Relaxed surfaces of MoPd2 (C2/m)

Miller indices refer to the conventional cell with roughly a = 4.8 Å, b = 8.3 Å, c = 13.6 Å, beta = 96.8°. A slab's termination, or an adsorbate's site, needn't be the most stable one. Unless it was free, the lattice is the bulk crystal's, which may come from another functional.

A (001) slab (6 Mo and 12 Pd atoms), relaxed in RPBE:
18
Lattice="4.9139 0 0 2.4671 4.2496 0 0 0 25.776" pbc="T T F"
Pd 1.131 0.819 7.308
Pd 3.641 2.21 7.303
Pd 6.105 3.683 7.308
Mo 4.472 0.768 9.539
Pd 1.992 2.215 9.565
Pd 4.465 3.639 9.565
Mo 1.178 0.768 11.785
Pd 3.616 2.255 11.77
Mo 6.125 3.617 11.785
Pd 4.33 1.014 14.006
Mo 1.854 2.501 13.991
Mo 4.288 3.902 13.991
Pd 1.039 1.054 16.211
Mo 3.474 2.502 16.237
Pd 5.947 3.88 16.211
Pd 4.304 1.059 18.472
Pd 1.901 2.45 18.468
Pd 4.308 3.836 18.468

A (001) slab with H added as an adsorbate (1 H, 18 Mo and 36 Pd atoms), relaxed in RPBE with the first 36 atoms held:
55
Lattice="0.0204 8.4993 0 -7.3606 4.2496 0 0 0 25.776" pbc="T T F"
Pd -1.272 2.21 6.053
Pd -3.723 3.683 6.058
Pd -6.23 5.069 6.058
Pd -1.316 5.069 6.058
Pd -3.719 6.46 6.053
Pd -6.17 7.933 6.058
Pd -1.256 7.933 6.058
Pd -3.763 9.319 6.058
Pd -6.166 10.709 6.053
Mo -0.442 0.768 8.289
Pd -2.922 2.215 8.315
Pd -5.363 3.639 8.315
Pd -0.449 3.639 8.315
Mo -2.889 5.017 8.289
Pd -5.368 6.465 8.315
Pd -0.455 6.465 8.315
Pd -2.895 7.888 8.315
Mo -5.336 9.267 8.289
Pd -1.298 2.255 10.52
Mo -3.703 3.617 10.535
Mo -6.183 5.018 10.535
Mo -1.269 5.018 10.535
Pd -3.745 6.504 10.52
Mo -6.149 7.866 10.535
Mo -1.236 7.866 10.535
Mo -3.716 9.268 10.535
Pd -6.192 10.754 10.52
Mo -3.06 2.501 12.741
Mo -5.54 3.902 12.741
Mo -0.626 3.902 12.741
Mo -5.507 6.751 12.741
Mo -0.593 6.751 12.741
Mo -3.073 8.152 12.741
Pd -0.584 1.014 12.756
Pd -3.031 5.264 12.756
Pd -5.478 9.514 12.756
Mo -1.439 2.499 14.947
Pd -3.887 3.881 14.963
Pd -6.32 5.302 14.962
Pd -1.405 5.31 14.963
Mo -3.887 6.751 14.991
Pd -6.323 8.134 14.962
Pd -1.413 8.127 14.962
Pd -3.86 9.552 14.962
Mo -6.332 10.999 14.98
Pd -3.02 2.448 17.249
Pd -5.519 3.829 17.221
Pd -0.601 3.841 17.249
Pd -3.059 5.314 17.219
Pd -5.456 6.699 17.217
Pd -0.541 6.695 17.221
Pd -3.054 8.082 17.217
Pd -5.503 9.558 17.227
Pd -0.601 1.044 17.255
H -1.403 2.438 18.096

A (001) slab with H added as an adsorbate (1 H, 18 Mo and 36 Pd atoms), relaxed in RPBE with the first 36 atoms held:
55
Lattice="0.0204 8.4993 0 -7.3606 4.2496 0 0 0 25.776" pbc="T T F"
Pd -1.272 2.21 6.053
Pd -3.723 3.683 6.058
Pd -6.23 5.069 6.058
Pd -1.316 5.069 6.058
Pd -3.719 6.46 6.053
Pd -6.17 7.933 6.058
Pd -1.256 7.933 6.058
Pd -3.763 9.319 6.058
Pd -6.166 10.709 6.053
Mo -0.442 0.768 8.289
Pd -2.922 2.215 8.315
Pd -5.363 3.639 8.315
Pd -0.449 3.639 8.315
Mo -2.889 5.017 8.289
Pd -5.368 6.465 8.315
Pd -0.455 6.465 8.315
Pd -2.895 7.888 8.315
Mo -5.336 9.267 8.289
Pd -1.298 2.255 10.52
Mo -3.703 3.617 10.535
Mo -6.183 5.018 10.535
Mo -1.269 5.018 10.535
Pd -3.745 6.504 10.52
Mo -6.149 7.866 10.535
Mo -1.236 7.866 10.535
Mo -3.716 9.268 10.535
Pd -6.192 10.754 10.52
Mo -3.06 2.501 12.741
Mo -5.54 3.902 12.741
Mo -0.626 3.902 12.741
Mo -5.507 6.751 12.741
Mo -0.593 6.751 12.741
Mo -3.073 8.152 12.741
Pd -0.584 1.014 12.756
Pd -3.031 5.264 12.756
Pd -5.478 9.514 12.756
Mo -1.439 2.499 14.958
Pd -3.88 3.887 14.968
Pd -6.32 5.306 14.957
Pd -1.414 5.307 14.968
Mo -3.888 6.753 14.957
Pd -6.325 8.14 14.962
Pd -1.415 8.129 14.957
Pd -3.864 9.557 14.962
Mo -6.335 11.003 14.98
Pd -0.603 1.046 17.211
Pd -3.017 2.424 17.24
Pd -5.528 3.836 17.218
Pd -0.581 3.826 17.24
Pd -5.454 6.698 17.207
Pd -0.542 6.707 17.218
Pd -3.055 8.08 17.207
Pd -5.502 9.556 17.224
Pd -3.061 5.317 17.282
H -2.206 3.831 18.005

A (001) slab with H added as an adsorbate (1 H, 18 Mo and 36 Pd atoms), relaxed in RPBE with the first 36 atoms held:
55
Lattice="0.0204 8.4993 0 -7.3606 4.2496 0 0 0 25.776" pbc="T T F"
Pd -1.272 2.21 6.053
Pd -3.723 3.683 6.058
Pd -6.23 5.069 6.058
Pd -1.316 5.069 6.058
Pd -3.719 6.46 6.053
Pd -6.17 7.933 6.058
Pd -1.256 7.933 6.058
Pd -3.763 9.319 6.058
Pd -6.166 10.709 6.053
Mo -0.442 0.768 8.289
Pd -2.922 2.215 8.315
Pd -5.363 3.639 8.315
Pd -0.449 3.639 8.315
Mo -2.889 5.017 8.289
Pd -5.368 6.465 8.315
Pd -0.455 6.465 8.315
Pd -2.895 7.888 8.315
Mo -5.336 9.267 8.289
Pd -1.298 2.255 10.52
Mo -3.703 3.617 10.535
Mo -6.183 5.018 10.535
Mo -1.269 5.018 10.535
Pd -3.745 6.504 10.52
Mo -6.149 7.866 10.535
Mo -1.236 7.866 10.535
Mo -3.716 9.268 10.535
Pd -6.192 10.754 10.52
Mo -3.06 2.501 12.741
Mo -5.54 3.902 12.741
Mo -0.626 3.902 12.741
Mo -5.507 6.751 12.741
Mo -0.593 6.751 12.741
Mo -3.073 8.152 12.741
Pd -0.584 1.014 12.756
Pd -3.031 5.264 12.756
Pd -5.478 9.514 12.756
Mo -1.438 2.504 14.961
Pd -3.883 3.88 14.977
Pd -6.321 5.302 14.963
Pd -1.412 5.306 14.961
Mo -3.893 6.753 14.966
Pd -6.327 8.134 14.959
Pd -1.415 8.128 14.953
Pd -3.852 9.557 14.959
Mo -6.34 11 14.96
Pd -0.614 1.057 17.209
Pd -0.598 3.829 17.206
Pd -5.457 6.715 17.211
Pd -0.539 6.707 17.209
Pd -3.049 8.08 17.207
Pd -5.512 9.558 17.21
Pd -3.011 2.414 17.268
Pd -5.541 3.861 17.271
Pd -3.024 5.327 17.277
H -3.837 3.871 17.918

A (001) slab with OH added as an adsorbate (1 H, 18 Mo, 1 O and 36 Pd atoms), relaxed in RPBE with the first 36 atoms held:
56
Lattice="0.0204 8.4993 0 -7.3606 4.2496 0 0 0 25.776" pbc="T T F"
Pd -1.272 2.21 6.053
Pd -3.723 3.683 6.058
Pd -6.23 5.069 6.058
Pd -1.316 5.069 6.058
Pd -3.719 6.46 6.053
Pd -6.17 7.933 6.058
Pd -1.256 7.933 6.058
Pd -3.763 9.319 6.058
Pd -6.166 10.709 6.053
Mo -0.442 0.768 8.289
Pd -2.922 2.215 8.315
Pd -5.363 3.639 8.315
Pd -0.449 3.639 8.315
Mo -2.889 5.017 8.289
Pd -5.368 6.465 8.315
Pd -0.455 6.465 8.315
Pd -2.895 7.888 8.315
Mo -5.336 9.267 8.289
Pd -1.298 2.255 10.52
Mo -3.703 3.617 10.535
Mo -6.183 5.018 10.535
Mo -1.269 5.018 10.535
Pd -3.745 6.504 10.52
Mo -6.149 7.866 10.535
Mo -1.236 7.866 10.535
Mo -3.716 9.268 10.535
Pd -6.192 10.754 10.52
Mo -3.06 2.501 12.741
Mo -5.54 3.902 12.741
Mo -0.626 3.902 12.741
Mo -5.507 6.751 12.741
Mo -0.593 6.751 12.741
Mo -3.073 8.152 12.741
Pd -0.584 1.014 12.756
Pd -3.031 5.264 12.756
Pd -5.478 9.514 12.756
Mo -1.436 2.494 14.937
Pd -3.881 3.878 14.959
Pd -6.313 5.305 14.952
Pd -1.406 5.303 14.959
Mo -3.895 6.765 14.999
Pd -6.339 8.148 14.99
Pd -1.418 8.123 14.952
Pd -3.864 9.573 14.99
Mo -6.332 10.998 15.001
Pd -0.584 1.015 17.192
Pd -2.981 2.426 17.24
Pd -5.519 3.831 17.212
Pd -0.602 3.796 17.24
Pd -3.08 5.35 17.176
Pd -5.463 6.703 17.215
Pd -0.543 6.697 17.212
Pd -3.054 8.089 17.215
Pd -5.503 9.558 17.243
O -1.966 3.414 18.931
H -1.567 2.721 19.485

A (001) slab with OH added as an adsorbate (1 H, 18 Mo, 1 O and 36 Pd atoms), relaxed in RPBE with the first 36 atoms held:
56
Lattice="0.0204 8.4993 0 -7.3606 4.2496 0 0 0 25.776" pbc="T T F"
Pd -1.272 2.21 6.053
Pd -3.723 3.683 6.058
Pd -6.23 5.069 6.058
Pd -1.316 5.069 6.058
Pd -3.719 6.46 6.053
Pd -6.17 7.933 6.058
Pd -1.256 7.933 6.058
Pd -3.763 9.319 6.058
Pd -6.166 10.709 6.053
Mo -0.442 0.768 8.289
Pd -2.922 2.215 8.315
Pd -5.363 3.639 8.315
Pd -0.449 3.639 8.315
Mo -2.889 5.017 8.289
Pd -5.368 6.465 8.315
Pd -0.455 6.465 8.315
Pd -2.895 7.888 8.315
Mo -5.336 9.267 8.289
Pd -1.298 2.255 10.52
Mo -3.703 3.617 10.535
Mo -6.183 5.018 10.535
Mo -1.269 5.018 10.535
Pd -3.745 6.504 10.52
Mo -6.149 7.866 10.535
Mo -1.236 7.866 10.535
Mo -3.716 9.268 10.535
Pd -6.192 10.754 10.52
Mo -3.06 2.501 12.741
Mo -5.54 3.902 12.741
Mo -0.626 3.902 12.741
Mo -5.507 6.751 12.741
Mo -0.593 6.751 12.741
Mo -3.073 8.152 12.741
Pd -0.584 1.014 12.756
Pd -3.031 5.264 12.756
Pd -5.478 9.514 12.756
Mo -3.884 6.748 14.949
Mo -1.433 2.501 14.998
Pd -3.876 3.884 14.962
Pd -6.317 5.303 14.959
Pd -1.411 5.3 14.988
Pd -6.311 8.111 14.99
Pd -1.405 8.131 14.955
Pd -3.852 9.563 14.954
Mo -6.337 10.989 15.006
Pd -0.612 1.061 17.218
Pd -3.006 2.451 17.214
Pd -5.537 3.805 17.187
Pd -0.606 3.834 17.231
Pd -5.44 6.711 17.249
Pd -0.548 6.697 17.216
Pd -3.035 8.119 17.192
Pd -5.505 9.559 17.217
Pd -3.043 5.337 17.257
O -4.451 5.696 18.938
H -4.064 6.373 19.521
